Relaxed point defects in Ca2Ge7O16 (P-4b2)

Each is one defect in a periodic cell, named by the atoms that it adds and removes. Nearby atoms may have rearranged, and its site needn't be the most stable one. Unless it was free, the lattice is the bulk crystal's, which may come from another functional.

One interstitial Ge atom (Ca8Ge29O64, charge +2), relaxed in r2SCAN:
101
Lattice="0 0 9.3027 11.3725 0 0 0 11.3725 0" pbc="T T T"
Ge 1.472 4.098 0.007
Ge 9.901 7.271 0.007
Ca 3.909 1.962 0.063
Ca 7.465 9.408 0.061
O 8.267 0.232 1.012
O 2.461 5.32 1.029
O 8.913 6.049 1.029
O 3.111 11.137 1.015
O 1.876 2.563 1.051
O 7.69 2.965 1.082
O 3.683 8.403 1.083
O 9.497 8.805 1.051
O 5.771 1.333 1.178
O 11.339 4.321 1.162
O 0.034 7.048 1.162
O 5.603 10.035 1.179
O 4.904 4.024 1.493
O 6.468 7.343 1.492
O 10.664 1.356 1.681
O 0.707 10.011 1.679
Ge 6.448 3.509 2.237
Ge 4.925 7.859 2.237
Ge 3.586 4.923 2.331
Ge 0 5.685 2.302
Ge 7.787 6.445 2.33
Ge 5.687 11.37 2.326
Ge 0.782 2.123 2.38
Ge 10.59 9.245 2.38
Ge 9.118 0.669 2.499
Ge 2.251 10.698 2.496
O 7.24 4.912 3.036
O 4.132 6.456 3.036
O 1.695 0.842 3.244
O 9.677 10.525 3.245
O 7.066 0.036 3.437
O 4.313 11.335 3.442
O 3.023 3.742 3.537
O 1.332 5.69 3.474
O 10.04 5.679 3.474
O 8.35 7.628 3.536
O 8.681 1.975 3.596
O 5.969 2.493 3.609
O 0.282 3.233 3.632
O 11.091 8.134 3.632
O 5.404 8.875 3.609
O 2.692 9.397 3.597
Ca 3.819 1.883 4.637
Ge 1.556 4.205 4.62
Ge 9.816 7.164 4.62
Ca 7.553 9.487 4.636
Ge 7.167 1.553 4.676
Ca 9.491 3.814 4.662
Ca 1.883 7.554 4.662
Ge 4.205 9.817 4.676
O 8.138 0.278 5.665
O 1.976 2.691 5.702
O 2.494 5.403 5.689
O 8.879 5.966 5.689
O 9.396 8.678 5.7
O 3.236 11.092 5.668
O 5.683 1.331 5.825
O 7.631 3.019 5.762
O 3.742 8.352 5.762
O 5.69 10.039 5.825
O 0.038 4.308 5.86
O 11.335 7.064 5.862
O 0.849 9.67 6.049
O 10.526 1.699 6.05
O 4.913 4.127 6.26
O 6.46 7.244 6.258
Ge 0.669 2.256 6.798
Ge 10.705 9.11 6.795
Ge 9.249 0.78 6.915
Ge 2.123 10.589 6.916
Ge 6.448 3.582 6.966
Ge 0.001 5.685 6.973
Ge 4.925 7.788 6.965
Ge 5.686 11.371 6.997
Ge 3.513 4.924 7.059
Ge 7.859 6.446 7.058
O 1.347 0.703 7.615
O 10.023 10.664 7.611
O 7.343 4.904 7.803
O 4.031 6.467 7.802
O 4.323 0.034 8.138
O 1.336 5.602 8.121
O 10.038 5.767 8.121
O 7.051 11.336 8.136
O 8.811 1.87 8.248
O 2.969 3.684 8.215
O 8.405 7.686 8.215
O 2.563 9.499 8.249
O 6.054 2.457 8.269
O 0.235 3.108 8.286
O 11.137 8.264 8.286
O 5.32 8.912 8.269
Ca 9.414 3.904 9.238
Ca 1.96 7.465 9.239
Ge 7.275 1.468 9.292
Ge 4.099 9.901 9.292
Ge 11.365 11.37 9.289

One interstitial Ge atom (Ca8Ge29O64, charge +4), relaxed in r2SCAN:
101
Lattice="0 0 9.3027 11.3725 0 0 0 11.3725 0" pbc="T T T"
Ge 7.25 1.527 0.025
Ca 3.919 1.971 0.028
Ca 7.456 9.398 0.028
Ge 4.123 9.842 0.023
O 8.219 0.236 1.015
O 2.006 2.667 1.045
O 2.505 5.353 0.992
O 8.87 6.016 0.993
O 9.372 8.705 1.044
O 3.155 11.134 1.014
O 7.69 2.971 1.149
O 11.371 4.313 1.116
O 0.004 7.055 1.115
O 3.682 8.399 1.148
O 10.9 1.287 1.199
O 5.754 1.35 1.223
O 5.619 10.017 1.22
O 0.478 10.09 1.206
O 4.965 4.067 1.532
O 6.406 7.3 1.528
Ge 0.795 2.119 2.209
Ge 0.001 5.684 2.23
Ge 10.58 9.253 2.211
Ge 6.464 3.509 2.313
Ge 3.606 4.933 2.307
Ge 7.765 6.436 2.306
Ge 4.909 7.859 2.311
Ge 5.685 11.368 2.329
Ge 8.752 0.44 2.657
Ge 2.612 10.924 2.652
O 7.31 4.899 3.095
O 4.062 6.469 3.094
O 1.618 0.872 3.207
O 9.754 10.498 3.209
O 1.323 5.634 3.409
O 10.052 5.734 3.41
O 4.288 0.042 3.469
O 0.246 3.179 3.523
O 3.071 3.708 3.493
O 8.302 7.661 3.491
O 11.126 8.189 3.523
O 7.081 11.321 3.469
O 8.709 1.889 3.646
O 2.659 9.479 3.644
O 6.034 2.436 3.667
O 5.338 8.931 3.665
Ca 9.377 3.895 4.505
Ge 1.581 4.135 4.48
Ge 9.791 7.233 4.48
Ca 1.998 7.471 4.503
Ge 7.235 1.581 4.82
Ca 3.896 1.993 4.791
Ca 7.474 9.373 4.794
Ge 4.136 9.792 4.815
O 2.44 5.336 5.63
O 8.933 6.032 5.631
O 1.891 2.658 5.653
O 9.481 8.708 5.653
O 8.19 0.246 5.777
O 7.663 3.072 5.806
O 11.326 4.287 5.828
O 0.049 7.08 5.828
O 3.709 8.301 5.802
O 3.181 11.125 5.775
O 5.735 1.321 5.888
O 5.636 10.049 5.886
O 10.499 1.616 6.091
O 0.873 9.754 6.089
O 4.903 4.062 6.203
O 6.472 7.31 6.2
Ge 0.444 2.614 6.643
Ge 10.93 8.752 6.641
Ge 6.438 3.607 6.993
Ge 3.512 4.907 6.984
Ge 0.001 5.683 6.968
Ge 7.861 6.464 6.985
Ge 4.935 7.766 6.987
Ge 9.253 0.793 7.09
Ge 2.119 10.577 7.088
Ge 5.687 11.37 7.066
O 7.302 4.967 7.769
O 4.069 6.407 7.764
O 1.286 0.473 8.096
O 2.974 3.681 8.149
O 1.353 5.616 8.076
O 10.021 5.752 8.076
O 8.401 7.689 8.149
O 10.085 10.897 8.099
O 4.317 0.001 8.182
O 7.058 11.368 8.182
O 8.704 2.003 8.253
O 6.017 2.503 8.306
O 0.238 3.152 8.284
O 11.137 8.217 8.283
O 5.356 8.866 8.303
O 2.668 9.367 8.251
Ge 0 0 9.3
Ca 9.401 3.916 9.269
Ge 1.53 4.12 9.272
Ge 9.845 7.249 9.273
Ca 1.975 7.451 9.268

One interstitial Ge atom (Ca8Ge29O64), loosely relaxed in r2SCAN:
101
Lattice="0 0 9.3027 11.3725 0 0 0 11.3725 0" pbc="T T T"
Ge 1.458 4.137 0.005
Ge 9.774 7.16 0.009
Ca 1.907 7.586 0.092
Ge 0.049 10.674 0.513
O 8.262 0.322 0.98
O 7.645 3.045 1.037
O 8.853 5.842 0.97
O 5.742 1.376 1.121
O 1.88 2.605 1.05
O 11.316 4.314 1.143
O 2.42 5.363 1.056
O 11.318 7.02 1.12
O 3.815 8.395 1.087
O 5.807 10.013 1.142
O 3.514 11.191 1.082
O 9.018 8.35 1.266
O 4.898 4.126 1.505
O 6.416 7.154 1.504
O 1.322 9.774 1.595
O 10.745 1.136 1.81
Ge 5.655 0.015 2.238
Ge 6.45 3.611 2.235
Ge 10.31 9.275 2.214
Ge 11.335 5.683 2.276
Ge 7.87 6.479 2.312
Ge 4.979 7.804 2.295
Ge 0.816 2.058 2.367
Ge 3.55 4.95 2.353
Ge 9.083 0.665 2.511
Ge 2.54 10.696 2.5
O 7.308 4.93 3.072
O 4.037 6.49 3.095
O 1.856 0.844 3.19
O 9.408 10.477 3.294
O 7.001 0.131 3.399
O 9.982 5.754 3.413
O 8.667 2.035 3.546
O 1.271 5.706 3.473
O 10.976 8.238 3.544
O 4.356 11.31 3.463
O 5.923 2.564 3.568
O 0.268 3.196 3.593
O 2.984 3.77 3.555
O 5.472 8.859 3.626
O 8.228 7.583 3.659
O 2.818 9.376 3.657
Ge 7.137 1.619 4.614
Ca 3.751 1.871 4.605
Ca 9.432 3.898 4.594
Ge 1.486 4.209 4.623
Ge 9.804 7.253 4.604
Ca 1.858 7.598 4.614
Ca 7.597 9.58 4.563
Ge 4.266 9.774 4.731
O 8.113 0.387 5.631
O 1.922 2.724 5.7
O 7.576 3.095 5.688
O 2.439 5.435 5.692
O 8.935 5.975 5.676
O 9.372 8.703 5.72
O 3.266 11.046 5.698
O 5.644 1.392 5.778
O 11.346 4.428 5.761
O 3.778 8.31 5.792
O 5.759 10.059 5.816
O 11.351 7.174 5.885
O 10.627 1.531 6.161
O 4.854 4.159 6.23
O 6.411 7.145 6.191
O 0.797 9.809 6.235
Ge 5.716 0.058 6.936
Ge 0.754 2.138 6.901
Ge 6.392 3.595 6.915
Ge 0.038 5.74 6.941
Ge 10.621 9.189 6.878
Ge 9.21 0.759 6.959
Ge 7.834 6.41 6.98
Ge 4.946 7.732 6.99
Ge 2.189 10.633 7.033
Ge 3.465 4.956 7.056
O 9.668 10.553 7.633
O 1.724 0.853 7.694
O 7.33 4.882 7.749
O 4.049 6.443 7.85
O 7.062 0.064 8.083
O 1.355 5.69 8.128
O 10.061 5.755 8.079
O 4.394 11.358 8.099
O 8.734 1.964 8.177
O 5.985 2.491 8.227
O 0.25 3.208 8.216
O 2.957 3.723 8.229
O 8.333 7.611 8.175
O 5.444 8.866 8.244
O 2.694 9.472 8.284
O 10.978 8.349 8.412
Ca 9.424 3.883 9.166
Ca 7.611 9.518 9.169
Ge 7.242 1.548 9.274
Ca 3.837 1.901 9.259
Ge 4.264 9.858 9.288

One interstitial Ge atom (Ca8Ge29O64, charge +1, atomic moments summing to 0.6 μB), loosely relaxed in r2SCAN:
101
Lattice="0 0 9.3027 11.3725 0 0 0 11.3725 0" pbc="T T T"
Ge 9.871 7.236 0.007
Ge 11.189 11.101 0.385
O 8.261 0.289 0.989
O 2.436 5.332 1.033
O 8.896 5.972 1
O 3.249 11.121 1.039
O 5.736 1.347 1.137
O 1.873 2.588 1.052
O 7.653 3.004 1.052
O 11.321 4.322 1.141
O 0.03 7.035 1.127
O 3.74 8.382 1.09
O 9.334 8.613 1.162
O 5.693 10.021 1.153
O 4.894 4.074 1.5
O 6.451 7.24 1.499
O 10.694 1.261 1.774
O 0.879 9.984 1.8
Ge 6.435 3.546 2.233
Ge 5.677 0.005 2.276
Ge 3.553 4.926 2.342
Ge 11.365 5.689 2.277
Ge 7.827 6.432 2.332
Ge 4.952 7.812 2.264
Ge 10.554 9.324 2.3
Ge 0.811 2.102 2.386
Ge 9.055 0.665 2.526
Ge 2.408 10.716 2.548
O 7.28 4.895 3.059
O 4.085 6.458 3.07
O 1.807 0.881 3.247
O 9.587 10.514 3.284
O 7.056 0.086 3.395
O 10.02 5.725 3.433
O 4.328 11.309 3.433
O 2.987 3.745 3.542
O 1.308 5.698 3.466
O 8.655 2.025 3.57
O 5.93 2.51 3.582
O 0.261 3.225 3.608
O 8.3 7.608 3.574
O 11.057 8.197 3.577
O 5.451 8.857 3.606
O 2.769 9.365 3.627
Ca 3.77 1.868 4.623
Ca 9.457 3.871 4.626
Ge 1.506 4.211 4.627
Ge 9.826 7.217 4.597
Ca 1.878 7.564 4.641
Ca 7.603 9.543 4.578
Ge 7.143 1.601 4.657
Ge 4.254 9.765 4.707
O 8.128 0.348 5.633
O 1.94 2.721 5.703
O 7.586 3.075 5.722
O 2.47 5.421 5.682
O 8.912 5.984 5.674
O 9.392 8.692 5.692
O 3.275 11.038 5.679
O 5.654 1.348 5.795
O 11.363 4.399 5.78
O 3.78 8.303 5.775
O 5.749 10.037 5.808
O 11.346 7.134 5.866
O 10.594 1.6 6.11
O 0.821 9.762 6.131
O 6.436 7.161 6.24
O 4.884 4.162 6.253
Ge 10.665 9.157 6.828
Ge 9.234 0.765 6.936
Ge 0.736 2.152 6.87
Ge 0.013 5.72 6.943
Ge 5.699 0.013 6.958
Ge 6.416 3.607 6.951
Ge 7.87 6.431 7.031
Ge 4.942 7.733 6.992
Ge 2.165 10.606 6.977
Ge 3.471 4.934 7.061
O 9.806 10.586 7.613
O 1.617 0.791 7.653
O 7.36 4.891 7.787
O 4.019 6.449 7.841
O 7.056 0.015 8.1
O 1.349 5.629 8.1
O 10.052 5.772 8.097
O 4.364 11.356 8.12
O 8.759 1.924 8.201
O 6.003 2.477 8.241
O 0.237 3.167 8.231
O 2.959 3.69 8.222
O 8.387 7.66 8.199
O 11.087 8.302 8.326
O 5.384 8.873 8.262
O 2.631 9.46 8.257
Ca 9.409 3.903 9.192
Ge 7.246 1.514 9.267
Ca 3.834 1.892 9.294
Ge 1.455 4.108 9.299
Ca 1.959 7.483 9.264
Ca 7.55 9.475 9.266
Ge 4.169 9.858 9.291

One interstitial Ge atom (Ca8Ge29O64, charge +3, atomic moments summing to 0.9 μB), relaxed in r2SCAN:
101
Lattice="0 0 9.3027 11.3725 0 0 0 11.3725 0" pbc="T T T"
Ge 1.478 4.108 0.001
Ge 9.895 7.261 0.001
Ca 3.928 1.979 0.059
Ca 7.445 9.391 0.057
O 8.257 0.214 0.984
O 1.897 2.574 1.034
O 2.463 5.319 1.033
O 8.911 6.049 1.034
O 9.475 8.794 1.034
O 3.118 11.154 0.988
O 7.688 2.963 1.094
O 3.685 8.406 1.094
O 5.772 1.327 1.181
O 11.34 4.309 1.17
O 0.034 7.06 1.171
O 5.602 10.04 1.181
O 10.71 1.272 1.522
O 4.908 4.025 1.521
O 6.465 7.342 1.52
O 0.663 10.093 1.524
Ge 0.782 2.128 2.33
Ge 6.459 3.52 2.255
Ge 3.576 4.914 2.344
Ge 0.001 5.684 2.296
Ge 7.798 6.455 2.345
Ge 4.915 7.85 2.255
Ge 10.591 9.237 2.331
Ge 5.687 11.37 2.334
Ge 9.073 0.622 2.484
Ge 2.288 10.741 2.479
O 7.266 4.915 3.055
O 4.108 6.454 3.054
O 1.651 0.84 3.221
O 9.723 10.526 3.221
O 7.092 0.023 3.427
O 4.288 11.347 3.433
O 3.007 3.712 3.534
O 1.324 5.654 3.476
O 10.051 5.714 3.477
O 8.368 7.657 3.534
O 8.732 1.951 3.581
O 6.006 2.475 3.614
O 0.253 3.192 3.616
O 11.12 8.175 3.617
O 5.368 8.894 3.614
O 2.641 9.42 3.581
Ca 9.469 3.845 4.628
Ge 1.541 4.165 4.613
Ge 9.834 7.203 4.614
Ca 1.906 7.523 4.628
Ge 7.205 1.54 4.685
Ca 3.847 1.902 4.668
Ca 7.525 9.465 4.67
Ge 4.168 9.832 4.683
O 8.177 0.252 5.68
O 1.952 2.638 5.716
O 2.476 5.365 5.684
O 8.896 6.004 5.684
O 9.422 8.729 5.717
O 3.195 11.118 5.682
O 5.715 1.323 5.82
O 7.659 3.006 5.764
O 3.714 8.365 5.763
O 5.657 10.048 5.82
O 0.025 4.281 5.869
O 11.349 7.086 5.867
O 10.528 1.649 6.077
O 0.842 9.722 6.076
O 4.917 4.106 6.243
O 6.457 7.266 6.242
Ge 0.625 2.295 6.814
Ge 10.746 9.078 6.816
Ge 5.686 -0.001 7
Ge 9.239 0.78 6.966
Ge 6.456 3.575 6.954
Ge 3.52 4.912 7.043
Ge 0 5.684 6.964
Ge 7.852 6.458 7.042
Ge 4.916 7.796 6.952
Ge 2.131 10.59 6.967
O 1.274 0.662 7.776
O 7.345 4.907 7.777
O 4.027 6.464 7.775
O 10.096 10.709 7.774
O 4.312 0.032 8.128
O 1.33 5.599 8.116
O 10.043 5.77 8.116
O 7.063 11.339 8.125
O 2.965 3.682 8.204
O 8.408 7.687 8.204
O 8.796 1.896 8.263
O 6.051 2.461 8.264
O 0.216 3.114 8.312
O 11.156 8.255 8.311
O 5.321 8.909 8.264
O 2.577 9.475 8.263
Ca 9.392 3.926 9.24
Ca 1.982 7.443 9.239
Ge 11.37 0.002 9.299
Ge 7.262 1.477 9.296
Ge 4.11 9.893 9.297

One interstitial Ca atom (Ca9Ge28O64, charge +2), relaxed in r2SCAN:
101
Lattice="0 0 9.3027 11.3725 0 0 0 11.3725 0" pbc="T T T"
Ge 1.457 4.08 0.018
Ge 9.919 7.305 0.016
Ca 3.922 1.978 0.074
Ca 7.466 9.419 0.073
O 8.298 0.243 1.019
O 2.458 5.305 1.028
O 8.929 6.079 1.036
O 3.078 11.158 1.006
O 1.839 2.522 1.054
O 7.708 2.966 1.087
O 3.67 8.429 1.074
O 9.525 8.843 1.056
O 5.791 1.339 1.174
O 11.336 4.333 1.165
O 0.053 7.059 1.154
O 5.589 10.042 1.177
O 4.908 4.011 1.468
O 6.486 7.39 1.467
O 0.703 10.065 1.726
O 10.655 1.38 1.764
Ge 6.454 3.515 2.227
Ge 4.935 7.895 2.212
Ge 5.697 0.006 2.322
Ge 3.611 4.936 2.312
Ge 0.009 5.702 2.303
Ge 7.782 6.47 2.319
Ge 0.78 2.127 2.434
Ge 10.601 9.283 2.405
Ge 9.106 0.689 2.534
Ge 2.264 10.71 2.519
O 7.217 4.94 3.011
O 4.177 6.466 2.996
O 1.725 0.86 3.286
O 9.654 10.534 3.278
O 7.072 0.06 3.432
O 4.315 11.337 3.423
O 3.042 3.769 3.529
O 1.343 5.722 3.477
O 10.052 5.683 3.482
O 8.347 7.632 3.541
O 8.662 2.007 3.614
O 5.961 2.517 3.609
O 11.088 8.141 3.633
O 5.425 8.883 3.602
O 2.716 9.393 3.595
O 0.299 3.275 3.652
Ca 3.814 1.88 4.616
Ge 1.584 4.243 4.619
Ge 9.816 7.168 4.62
Ca 7.575 9.513 4.625
Ge 7.154 1.586 4.688
Ca 9.504 3.825 4.683
Ca 1.874 7.584 4.679
Ge 4.229 9.812 4.676
O 8.124 0.304 5.668
O 2.008 2.733 5.691
O 2.508 5.435 5.697
O 8.88 5.972 5.698
O 9.397 8.681 5.702
O 3.261 11.09 5.65
O 5.671 1.344 5.824
O 7.62 3.049 5.773
O 3.761 8.351 5.762
O 5.712 10.052 5.819
O 0.056 4.303 5.891
O 11.335 7.059 5.855
O 10.525 1.735 6.018
O 0.855 9.66 6.023
O 4.926 4.181 6.303
O 6.454 7.216 6.296
Ge 0.679 2.293 6.76
Ge 10.701 9.142 6.791
Ge 9.269 0.794 6.89
Ge 2.119 10.608 6.878
Ge 5.695 0.009 6.996
Ge 6.456 3.616 6.992
Ge 11.37 5.699 6.98
Ge 4.924 7.784 6.983
Ge 3.497 4.939 7.085
Ge 7.882 6.458 7.082
O 1.366 0.734 7.53
O 10.049 10.692 7.58
O 7.378 4.912 7.838
O 3.995 6.491 7.833
O 4.33 0.056 8.138
O 1.331 5.585 8.126
O 10.036 5.791 8.126
O 7.055 11.341 8.143
O 2.956 3.675 8.221
O 8.42 7.715 8.223
O 2.538 9.538 8.239
O 8.851 1.86 8.255
O 6.077 2.466 8.274
O 0.234 3.055 8.303
O 11.149 8.284 8.275
O 5.307 8.932 8.267
Ca 9.41 3.926 9.239
Ca 1.972 7.466 9.217
Ca 0.04 0.12 9.301
Ge 7.301 1.468 9.29
Ge 4.079 9.927 9.28

One interstitial Ca atom (Ca9Ge28O64), loosely relaxed in r2SCAN:
101
Lattice="0 0 9.3027 11.3725 0 0 0 11.3725 0" pbc="T T T"
Ge 7.418 1.737 0.004
Ca 9.545 3.863 0
Ge 1.5 4.184 0.002
Ge 9.866 7.192 0
Ge 3.955 9.623 0.003
O 8.188 0.312 1.042
O 2.461 5.398 1.041
O 8.911 5.976 1.043
O 3.175 11.077 1.043
O 1.92 2.688 1.087
O 7.665 3.155 1.11
O 3.706 8.205 1.11
O 9.447 8.689 1.082
O 0.007 4.352 1.185
O 11.362 7.027 1.185
O 10.612 1.557 1.541
O 4.891 4.132 1.51
O 6.48 7.24 1.509
O 0.757 9.819 1.539
O 5.455 1.467 1.568
O 5.944 9.927 1.566
Ge 0.737 2.141 2.293
Ge 6.385 3.573 2.295
Ge 0 5.689 2.341
Ge 4.983 7.785 2.296
Ge 10.632 9.232 2.287
Ge 9.259 0.732 2.401
Ge 3.533 4.935 2.371
Ge 7.836 6.433 2.372
Ge 2.11 10.648 2.397
Ge 5.698 0.006 2.578
O 1.577 0.8 3.148
O 7.247 4.941 3.111
O 4.122 6.424 3.117
O 9.79 10.574 3.14
O 8.758 2.029 3.512
O 1.35 5.665 3.478
O 10.026 5.709 3.482
O 2.623 9.347 3.499
O 7.111 0.096 3.584
O 0.285 3.216 3.617
O 3.01 3.723 3.565
O 8.363 7.644 3.566
O 11.087 8.159 3.613
O 4.282 11.285 3.579
O 6.048 2.633 3.728
O 5.331 8.74 3.716
Ca 1.856 7.538 4.648
Ca 7.571 9.496 4.647
Ge 4.063 9.744 4.642
Ge 7.317 1.632 4.655
Ca 3.808 1.875 4.653
Ca 9.522 3.839 4.654
Ge 1.527 4.157 4.653
Ge 9.849 7.217 4.654
O 8.317 0.362 5.585
O 3.051 11.009 5.563
O 5.78 1.418 5.722
O 1.959 2.673 5.74
O 2.472 5.396 5.688
O 8.909 5.975 5.693
O 9.42 8.703 5.74
O 5.602 9.957 5.711
O 7.713 3.071 5.799
O 0.021 4.338 5.827
O 11.358 7.035 5.822
O 3.667 8.303 5.788
O 6.486 7.254 6.15
O 10.631 1.562 6.197
O 4.885 4.098 6.166
O 0.748 9.824 6.203
Ge 5.686 11.37 6.717
Ge 0.751 2.148 6.936
Ge 6.414 3.571 6.908
Ge 4.962 7.791 6.898
Ge 10.63 9.232 6.937
Ge 9.264 0.705 7.013
Ge 3.543 4.943 7.015
Ge 11.371 5.689 6.962
Ge 7.827 6.423 7.014
Ge 2.131 10.675 7.012
O 4.218 0.245 7.712
O 7.134 11.134 7.741
O 1.566 0.797 7.798
O 7.243 4.924 7.766
O 4.13 6.442 7.759
O 9.812 10.581 7.801
O 1.336 5.676 8.119
O 10.035 5.696 8.12
O 8.833 1.983 8.195
O 2.997 3.761 8.222
O 8.368 7.608 8.22
O 2.536 9.385 8.191
O 5.986 2.502 8.266
O 0.287 3.221 8.266
O 11.082 8.149 8.262
O 5.392 8.854 8.253
Ca 5.666 0.005 9.298
Ca 3.708 1.951 9.298
Ca 1.822 7.511 9.301
Ca 7.642 9.413 9.299

One interstitial Ca atom (Ca9Ge28O64, charge +1, atomic moments summing to 0.8 μB), loosely relaxed in r2SCAN:
101
Lattice="0 0 9.3027 11.3725 0 0 0 11.3725 0" pbc="T T T"
Ge 7.437 1.776 0.01
Ca 3.695 1.931 0.021
Ca 9.565 3.881 0
Ge 1.494 4.159 0.014
Ge 3.824 9.481 0.002
O 8.107 0.405 0.979
O 2.456 5.375 1.047
O 8.897 5.97 1.032
O 3.174 11.044 1.046
O 1.899 2.659 1.096
O 7.676 3.178 1.11
O 9.424 8.679 1.062
O 0.008 4.355 1.194
O 11.338 7.034 1.199
O 3.658 8.102 1.152
O 5.65 1.416 1.396
O 10.581 1.551 1.528
O 4.895 4.122 1.526
O 6.449 7.196 1.526
O 0.744 9.816 1.534
O 6.047 9.916 1.603
Ge 0.709 2.128 2.3
Ge 6.413 3.639 2.308
Ge 0.012 5.69 2.35
Ge 4.972 7.739 2.344
Ge 10.611 9.224 2.264
Ge 9.208 0.763 2.382
Ge 3.523 4.923 2.385
Ge 7.849 6.447 2.373
Ge 2.087 10.644 2.396
Ge 5.785 0.021 2.554
O 9.693 10.568 3.042
O 7.281 4.96 3.148
O 1.55 0.786 3.151
O 4.124 6.387 3.175
O 8.783 2.062 3.515
O 1.363 5.668 3.486
O 10.032 5.735 3.477
O 2.667 9.38 3.502
O 7.196 0.143 3.555
O 0.284 3.217 3.62
O 3.007 3.699 3.564
O 8.368 7.662 3.557
O 11.075 8.205 3.626
O 4.373 11.341 3.572
O 6.052 2.598 3.664
O 5.343 8.744 3.729
Ge 7.344 1.663 4.649
Ca 9.544 3.871 4.649
Ca 1.877 7.557 4.648
Ca 7.588 9.515 4.606
Ge 4.111 9.791 4.645
Ca 3.816 1.888 4.689
Ge 1.536 4.152 4.656
Ge 9.848 7.234 4.654
O 8.283 0.373 5.634
O 3.057 11.019 5.559
O 5.821 1.506 5.738
O 2.507 5.381 5.682
O 8.912 5.979 5.686
O 9.395 8.705 5.746
O 5.66 10.049 5.719
O 1.964 2.67 5.75
O 7.737 3.102 5.785
O 0.037 4.345 5.826
O 11.363 7.054 5.82
O 3.701 8.347 5.788
O 6.473 7.224 6.144
O 10.638 1.578 6.182
O 0.709 9.828 6.152
O 4.876 4.011 6.258
Ge 5.709 0.09 6.732
Ge 0.757 2.148 6.942
Ge 6.442 3.527 6.921
Ge 4.959 7.765 6.897
Ge 10.615 9.224 6.93
Ge 9.297 0.729 7.013
Ge 3.531 4.922 7.041
Ge 0.004 5.699 6.952
Ge 7.817 6.396 7.004
Ge 2.083 10.658 6.97
O 4.224 0.337 7.681
O 1.535 0.764 7.79
O 7.239 4.895 7.775
O 4.123 6.429 7.764
O 9.788 10.58 7.792
O 7.1 11.333 7.891
O 1.345 5.647 8.106
O 10.043 5.697 8.111
O 2.443 9.333 8.15
O 8.835 2.002 8.198
O 2.991 3.735 8.246
O 8.346 7.586 8.21
O 6.073 2.421 8.318
O 0.282 3.205 8.275
O 11.063 8.149 8.261
O 5.371 8.845 8.25
Ge 9.847 7.183 9.292
Ca 1.77 7.456 9.302
Ca 7.647 9.409 9.259
Ca 5.524 11.213 9.296

One interstitial O atom (Ca8Ge28O65, charge -2), loosely relaxed in r2SCAN:
101
Lattice="0 0 9.3027 11.3725 0 0 0 11.3725 0" pbc="T T T"
Ca 3.797 1.885 0.04
Ge 1.564 4.22 0
Ge 4.186 9.84 0.032
Ca 9.56 3.735 0.059
Ca 1.806 7.633 0.112
O 8.215 0.305 0.988
O 7.604 3.021 1.038
O 2.526 5.473 1.026
O 8.837 5.921 1.01
O 3.789 8.302 1.037
O 2.018 2.806 1.117
O 0.044 4.451 1.069
O 9.393 8.675 1.064
O 5.718 1.308 1.17
O 11.265 7.022 1.198
O 5.749 9.972 1.164
O 3.371 11.054 1.159
O 0.688 0.352 1.361
O 4.907 4.079 1.537
O 6.458 7.206 1.549
O 10.369 2.115 1.666
O 1.002 9.302 1.654
Ge 0.814 1.966 2.209
Ge 10.688 9.185 2.192
Ge 9.322 0.817 2.281
Ge 6.426 3.506 2.269
Ge 11.361 5.656 2.33
Ge 4.951 7.808 2.272
Ge 1.97 10.798 2.283
Ge 5.683 11.318 2.312
Ge 3.558 4.948 2.357
Ge 7.82 6.383 2.376
O 9.94 10.65 2.957
O 7.275 4.854 3.112
O 4.122 6.46 3.113
O 1.961 0.988 3.321
O 7.061 11.315 3.442
O 0.373 3.225 3.522
O 1.329 5.722 3.473
O 9.989 5.674 3.454
O 4.482 0.015 3.584
O 8.678 1.873 3.586
O 5.978 2.447 3.603
O 3.083 3.818 3.622
O 8.306 7.596 3.578
O 10.988 8.182 3.636
O 5.36 8.878 3.612
O 2.618 9.58 3.568
Ge 7.202 1.445 4.616
Ca 3.758 1.866 4.608
Ca 9.528 3.735 4.577
Ge 1.521 4.171 4.615
Ge 9.815 7.187 4.649
Ca 1.808 7.666 4.577
Ge 4.105 9.888 4.613
Ca 7.5 9.446 4.66
O 8.175 0.235 5.679
O 7.646 2.966 5.703
O 2.44 5.428 5.69
O 8.857 5.949 5.666
O 3.687 8.375 5.706
O 9.381 8.686 5.741
O 5.703 1.337 5.827
O 1.96 2.717 5.754
O 11.365 4.358 5.786
O 11.328 7.04 5.832
O 5.639 9.997 5.836
O 3.235 11.096 5.763
O 4.884 4.051 6.131
O 6.481 7.333 6.146
O 10.604 1.57 6.2
O 0.772 9.78 6.225
Ge 0.759 2.152 6.925
Ge 6.408 3.488 6.867
Ge 4.935 7.874 6.87
Ge 10.606 9.202 6.922
Ge 9.226 0.732 7.006
Ge 3.563 4.949 6.968
Ge 0.013 5.673 6.974
Ge 7.783 6.41 6.991
Ge 5.641 11.357 6.969
Ge 2.133 10.629 7.054
O 7.182 4.897 7.686
O 4.187 6.454 7.676
O 9.765 10.571 7.746
O 1.597 0.799 7.75
O 7.016 0.014 8.098
O 1.348 5.734 8.134
O 10.013 5.662 8.105
O 8.696 1.946 8.189
O 0.332 3.239 8.241
O 3.061 3.79 8.22
O 8.316 7.587 8.214
O 5.391 8.9 8.239
O 4.348 11.366 8.172
O 5.963 2.477 8.251
O 11.035 8.158 8.276
O 2.654 9.448 8.272
Ca 7.609 9.522 9.245
Ge 7.199 1.51 9.281
Ge 9.811 7.149 9.293
